Relaxed structures: F-43m AlAs(110) on P63mc InN(11-20)

3 cells of AlAs(110) on 2 of InN(11-20), with [001] along [0001]; the film is strained by +2.0% and +1.0% in the plane and −0.7% along its normal. The learned potential PET-MAD placed the film on the substrate, for up to three pairs of terminations. DFT then relaxed up to 6 Å on each side of the interface, with the rest of the substrate held and the rest of the film rigid, and the same atoms of each slab alone.

The strained slab of F-43m AlAs(110) alone (27 Al and 27 As atoms), relaxed in r2SCAN+rVV10:
54
Lattice="5.723 0 0 0 12.2644 0 0 0 30.24" pbc="T T F"
As 1.158 3.656 6.976
As 1.159 7.743 6.977
As 1.159 11.832 6.976
Al 2.301 1.616 7.638
Al 2.302 5.702 7.639
Al 2.302 9.79 7.639
Al 5.601 3.655 9.07
Al 5.601 7.744 9.07
Al 5.6 11.831 9.068
As 4.189 1.612 9.165
As 4.19 5.7 9.165
As 4.189 9.788 9.166
As 1.295 3.661 11.125
As 1.295 7.747 11.125
As 1.292 11.836 11.124
Al 2.715 1.616 11.158
Al 2.717 5.705 11.157
Al 2.716 9.791 11.159
As 4.18 1.614 13.127
Al 5.59 3.658 13.128
As 4.18 5.702 13.127
Al 5.59 7.746 13.128
As 4.18 9.791 13.127
Al 5.59 11.834 13.128
Al 2.728 1.614 15.118
As 1.318 3.658 15.118
Al 2.728 5.702 15.118
As 1.318 7.746 15.118
Al 2.728 9.79 15.118
As 1.318 11.835 15.118
As 4.18 1.614 17.108
Al 5.59 3.658 17.108
As 4.18 5.702 17.108
Al 5.59 7.746 17.108
As 4.18 9.791 17.108
Al 5.59 11.834 17.108
Al 2.715 1.616 19.079
As 1.292 3.66 19.113
Al 2.715 5.704 19.079
As 1.292 7.748 19.113
Al 2.715 9.793 19.079
As 1.292 11.836 19.113
As 4.193 1.611 21.072
As 4.193 5.699 21.072
As 4.193 9.788 21.072
Al 5.603 3.656 21.171
Al 5.603 7.744 21.171
Al 5.603 11.832 21.171
Al 2.307 1.615 22.601
Al 2.307 5.703 22.601
Al 2.307 9.791 22.601
As 1.166 3.655 23.264
As 1.166 7.744 23.264
As 1.166 11.832 23.264
